Relaxed crystal structures

Y12BiTa3O28 (P2), relaxed in r2SCANh:
{"group": "P2", "cell": {"a": 7.46, "b": 7.49, "c": 10.505, "beta": 90.42}, "sites": [["Y", "1a", 0, 0.9683, 0], ["Y", "1c", 0.5, 0.005, 0], ["Y", "1b", 0, 0.4424, 0.5], ["Y", "1d", 0.5, 0.5036, 0.5], ["Bi", "1a", 0, 0.474, 0], ["Ta", "1c", 0.5, 0.4754, 0], ["Ta", "1b", 0, 0.9724, 0.5], ["Ta", "1d", 0.5, -0.0249, 0.5], ["Y", "2e", 0.2557, 0.2056, 0.2674], ["Y", "2e", 0.2435, 0.7418, 0.2683], ["Y", "2e", 0.2597, 0.7081, 0.766], ["Y", "2e", 0.2479, 0.2397, 0.7643], ["O", "2e", 0.2523, -0.0273, 0.1403], ["O", "2e", 0.2517, 0.4744, 0.6373], ["O", "2e", 0.2496, -0.0262, 0.4349], ["O", "2e", 0.2563, 0.4729, 0.9234], ["O", "2e", 0.2531, -0.0258, 0.8707], ["O", "2e", 0.2489, 0.4733, 0.3703], ["O", "2e", 0.5376, 0.1554, 0.3725], ["O", "2e", 0.9582, 0.7942, 0.3717], ["O", "2e", 0.5468, 0.653, 0.8725], ["O", "2e", 0.9685, 0.2683, 0.8726], ["O", "2e", 0.9744, 0.1787, 0.3779], ["O", "2e", 0.5236, 0.7699, 0.3775], ["O", "2e", 0.9774, 0.6824, 0.8728], ["O", "2e", 0.531, 0.2696, 0.878]]}

Y12AuTa3O28 (P2), relaxed in r2SCANh:
{"group": "P2", "cell": {"a": 7.406, "b": 7.47, "c": 10.47, "beta": 90.11}, "sites": [["Y", "1a", 0, 0.9683, 0], ["Y", "1c", 0.5, 0.0032, 0], ["Y", "1b", 0, 0.444, 0.5], ["Y", "1d", 0.5, 0.5033, 0.5], ["Au", "1a", 0, 0.4741, 0], ["Ta", "1c", 0.5, 0.4753, 0], ["Ta", "1b", 0, 0.9723, 0.5], ["Ta", "1d", 0.5, 0.9759, 0.5], ["Y", "2e", 0.2558, 0.2079, 0.2664], ["Y", "2e", 0.2447, 0.7401, 0.267], ["Y", "2e", 0.2554, 0.7071, 0.7678], ["Y", "2e", 0.2445, 0.241, 0.7665], ["O", "2e", 0.2518, 0.9734, 0.1399], ["O", "2e", 0.2501, 0.4745, 0.6379], ["O", "2e", 0.2497, 0.974, 0.4341], ["O", "2e", 0.2463, 0.4733, 0.9305], ["O", "2e", 0.2527, 0.974, 0.8705], ["O", "2e", 0.2495, 0.4737, 0.3701], ["O", "2e", 0.5378, 0.1572, 0.3721], ["O", "2e", 0.9606, 0.7929, 0.3709], ["O", "2e", 0.5391, 0.6538, 0.8717], ["O", "2e", 0.9694, 0.2722, 0.8772], ["O", "2e", 0.9754, 0.1785, 0.3769], ["O", "2e", 0.5248, 0.7701, 0.377], ["O", "2e", 0.9756, 0.6772, 0.877], ["O", "2e", 0.5255, 0.2714, 0.8773]]}

Y11AgTa4O28 (P2), relaxed in r2SCANh:
{"group": "P2", "cell": {"a": 7.326, "b": 7.634, "c": 10.403, "beta": 89.74}, "sites": [["Ag", "1a", 0, 0.9989, 0], ["Y", "1c", 0.5, 0.0392, 0], ["Y", "1b", 0, 0.4615, 0.5], ["Y", "1d", 0.5, 0.5432, 0.5], ["Ta", "1a", 0, 0.4997, 0], ["Ta", "1c", 0.5, 0.5012, 0], ["Ta", "1b", 0, 0.9994, 0.5], ["Ta", "1d", 0.5, -0.0008, 0.5], ["Y", "2e", 0.2543, 0.235, 0.2671], ["Y", "2e", 0.237, 0.7649, 0.2659], ["Y", "2e", 0.251, 0.7296, 0.7717], ["Y", "2e", 0.2347, 0.2696, 0.7695], ["O", "2e", 0.2276, 0.0002, 0.1315], ["O", "2e", 0.2492, 0.5003, 0.6413], ["O", "2e", 0.25, 0, 0.4276], ["O", "2e", 0.2524, 0.4957, 0.9313], ["O", "2e", 0.2341, 0.0012, 0.8779], ["O", "2e", 0.2508, 0.4995, 0.37], ["O", "2e", 0.5496, 0.1685, 0.3687], ["O", "2e", 0.9525, 0.8266, 0.3715], ["O", "2e", 0.5428, 0.6791, 0.8729], ["O", "2e", 0.9546, 0.3232, 0.8692], ["O", "2e", 0.9759, 0.2056, 0.3785], ["O", "2e", 0.5252, 0.7947, 0.3762], ["O", "2e", 0.9719, 0.6804, 0.8683], ["O", "2e", 0.5243, 0.2901, 0.8778]]}

PbY8Ta3O21 (C2), relaxed in r2SCANh:
{"group": "C2", "cell": {"a": 10.477, "b": 22.676, "c": 7.422, "beta": 90.15}, "sites": [["Pb", "2a", 0, 0.9826, 0], ["Pb", "2a", 0, 0.3262, 0], ["Y", "2a", 0, 0.6558, 0], ["Y", "2b", 0, 0.0059, 0.5], ["Y", "2b", 0, 0.3489, 0.5], ["Y", "2b", 0, 0.6786, 0.5], ["Ta", "2a", 0, 0.1665, 0], ["Ta", "2a", 0, 0.5003, 0], ["Ta", "2a", 0, 0.8282, 0], ["Ta", "2b", 0, 0.1611, 0.5], ["Ta", "2b", 0, 0.5028, 0.5], ["Ta", "2b", 0, 0.8346, 0.5], ["Y", "4c", 0.2674, 0.0785, 0.7428], ["Y", "4c", 0.2663, 0.4089, 0.7416], ["Y", "4c", 0.2712, 0.7433, 0.7402], ["Y", "4c", 0.2649, 0.2538, 0.7564], ["Y", "4c", 0.2675, 0.5896, 0.764], ["Y", "4c", 0.2688, 0.9213, 0.7564], ["O", "4c", 0.1347, -0.0004, 0.7724], ["O", "4c", 0.1481, 0.3318, 0.7217], ["O", "4c", 0.1409, 0.6667, 0.7484], ["O", "4c", 0.431, 0.0007, 0.7498], ["O", "4c", 0.4357, 0.3327, 0.7498], ["O", "4c", 0.4325, 0.6639, 0.7493], ["O", "4c", 0.8767, -0.0014, 0.7671], ["O", "4c", 0.8585, 0.3335, 0.7232], ["O", "4c", 0.8729, 0.6658, 0.7473], ["O", "4c", 0.8674, 0.2162, 0.4515], ["O", "4c", 0.8716, 0.561, 0.4553], ["O", "4c", 0.8762, 0.8986, 0.4631], ["O", "4c", 0.8681, 0.1098, 0.0475], ["O", "4c", 0.8686, 0.4438, 0.0466], ["O", "4c", 0.871, 0.7711, 0.0407], ["O", "4c", 0.8742, 0.2327, 0.0228], ["O", "4c", 0.8782, 0.5696, 0.0219], ["O", "4c", 0.8767, 0.8981, 0.0267], ["O", "4c", 0.8784, 0.0904, 0.4824], ["O", "4c", 0.8758, 0.4353, 0.473], ["O", "4c", 0.8771, 0.7674, 0.4724]]}

Y8SnTa3O21 (C2), relaxed in r2SCANh:
{"group": "C2", "cell": {"a": 10.465, "b": 22.586, "c": 7.406, "beta": 90.2}, "sites": [["Sn", "2a", 0, 0.9792, 0], ["Sn", "2a", 0, 0.6542, 0], ["Y", "2a", 0, 0.3263, 0], ["Y", "2b", 0, 0.0043, 0.5], ["Y", "2b", 0, 0.3447, 0.5], ["Y", "2b", 0, 0.682, 0.5], ["Ta", "2a", 0, 0.1686, 0], ["Ta", "2a", 0, 0.4978, 0], ["Ta", "2a", 0, 0.8297, 0], ["Ta", "2b", 0, 0.1627, 0.5], ["Ta", "2b", 0, 0.4989, 0.5], ["Ta", "2b", 0, 0.8371, 0.5], ["Y", "4c", 0.2672, 0.0779, 0.7424], ["Y", "4c", 0.2647, 0.4096, 0.7449], ["Y", "4c", 0.2713, 0.7436, 0.7384], ["Y", "4c", 0.2645, 0.2537, 0.7618], ["Y", "4c", 0.2701, 0.5889, 0.7617], ["Y", "4c", 0.268, 0.9219, 0.7577], ["O", "4c", 0.1322, 0.0008, 0.7875], ["O", "4c", 0.1406, 0.3318, 0.745], ["O", "4c", 0.1489, 0.6659, 0.7249], ["O", "4c", 0.4306, -0.0017, 0.7502], ["O", "4c", 0.4331, 0.3343, 0.7496], ["O", "4c", 0.4341, 0.665, 0.7489], ["O", "4c", 0.8806, -0.0025, 0.7773], ["O", "4c", 0.8704, 0.3345, 0.7472], ["O", "4c", 0.8639, 0.6653, 0.7267], ["O", "4c", 0.8718, 0.2215, 0.4532], ["O", "4c", 0.8664, 0.5531, 0.4504], ["O", "4c", 0.8774, 0.9029, 0.4646], ["O", "4c", 0.8637, 0.1154, 0.0492], ["O", "4c", 0.8749, 0.4348, 0.0386], ["O", "4c", 0.8662, 0.7766, 0.047], ["O", "4c", 0.8788, 0.2384, 0.0169], ["O", "4c", 0.8747, 0.5631, 0.0294], ["O", "4c", 0.8809, 0.9018, 0.0258], ["O", "4c", 0.8789, 0.0916, 0.4806], ["O", "4c", 0.8772, 0.4294, 0.4766], ["O", "4c", 0.8749, 0.7723, 0.4698]]}

PbY8Ta3O21 (P1), relaxed in r2SCANh:
{"group": "P1", "cell": {"a": 7.469, "b": 10.478, "c": 12.35, "alpha": 65.26, "beta": 89.94, "gamma": 89.92}, "sites": [["Pb", "1a", -0.0001, 0, -0.0001], ["Pb", "1a", 0.2598, 0.186, 0.1569], ["Y", "1a", 0.0079, 0.3393, 0.339], ["Y", "1a", 0.0094, 0.6772, 0.661], ["Y", "1a", 0.2563, 0.5306, 0.4831], ["Y", "1a", 0.2571, 0.8653, 0.8146], ["Y", "1a", 0.2643, 0.0187, 0.5052], ["Y", "1a", 0.2671, 0.364, 0.8355], ["Y", "1a", 0.2666, 0.6868, 0.1715], ["Y", "1a", 0.5119, 0.6876, 0.6441], ["Y", "1a", 0.5137, 0.0206, 0.9677], ["Y", "1a", 0.5135, 0.3532, 0.3058], ["Y", "1a", 0.7553, 0.4864, 0.5059], ["Y", "1a", 0.7566, 0.8199, 0.8345], ["Y", "1a", 0.7583, 0.1542, 0.1691], ["Y", "1a", 0.7637, 0.6629, 0.1489], ["Y", "1a", 0.7651, 0.003, 0.4801], ["Y", "1a", 0.7677, 0.3338, 0.8144], ["Ta", "1a", 0.0101, 0.8372, 0.3334], ["Ta", "1a", 0.0125, 0.1792, 0.6569], ["Ta", "1a", 0.0125, 0.513, 0.9905], ["Ta", "1a", 0.51, 0.1793, 0.656], ["Ta", "1a", 0.5113, 0.5142, 0.988], ["Ta", "1a", 0.513, 0.8383, 0.3304], ["O", "1a", 0.0334, 0.3705, 0.5188], ["O", "1a", 0.0353, 0.7039, 0.858], ["O", "1a", 0.0425, 0.8982, 0.4631], ["O", "1a", 0.0458, 0.5732, 0.1193], ["O", "1a", 0.0467, 0.0318, 0.2089], ["O", "1a", 0.0589, 0.2525, 0.7724], ["O", "1a", 0.2591, 0.211, 0.3168], ["O", "1a", 0.2611, 0.1103, 0.6573], ["O", "1a", 0.2609, 0.776, 0.33], ["O", "1a", 0.2624, 0.8177, 0.6591], ["O", "1a", 0.2625, 0.4684, 0.9793], ["O", "1a", 0.2627, 0.5515, 0.6585], ["O", "1a", 0.265, 0.4776, 0.3268], ["O", "1a", 0.2849, 0.1665, 0.0002], ["O", "1a", 0.2877, 0.8701, 0.9936], ["O", "1a", 0.4723, 0.0295, 0.2122], ["O", "1a", 0.4735, 0.3692, 0.5386], ["O", "1a", 0.4762, 0.2316, 0.7926], ["O", "1a", 0.4812, 0.7011, 0.8623], ["O", "1a", 0.4864, 0.5643, 0.128], ["O", "1a", 0.4866, 0.8973, 0.4656], ["O", "1a", 0.5276, 0.3179, 0.1268], ["O", "1a", 0.5379, 0.6519, 0.4655], ["O", "1a", 0.542, 0.9889, 0.7871], ["O", "1a", 0.5436, 0.1219, 0.526], ["O", "1a", 0.5516, 0.443, 0.8697], ["O", "1a", 0.5516, 0.7683, 0.2128], ["O", "1a", 0.741, 0.1473, 0.9918], ["O", "1a", 0.7417, 0.8646, 0.993], ["O", "1a", 0.7583, 0.4708, 0.3269], ["O", "1a", 0.7585, 0.5383, 0.6605], ["O", "1a", 0.7609, 0.2428, 0.6592], ["O", "1a", 0.7609, 0.8094, 0.6559], ["O", "1a", 0.7621, 0.2083, 0.3212], ["O", "1a", 0.762, 0.573, 0.9941], ["O", "1a", 0.7618, 0.9095, 0.3267], ["O", "1a", 0.9681, 0.991, 0.7733], ["O", "1a", 0.9768, 0.6518, 0.4629], ["O", "1a", 0.9771, 0.7747, 0.2062], ["O", "1a", 0.9831, 0.454, 0.8581], ["O", "1a", 0.9892, 0.1282, 0.5161], ["O", "1a", 0.9892, 0.3175, 0.1132]]}
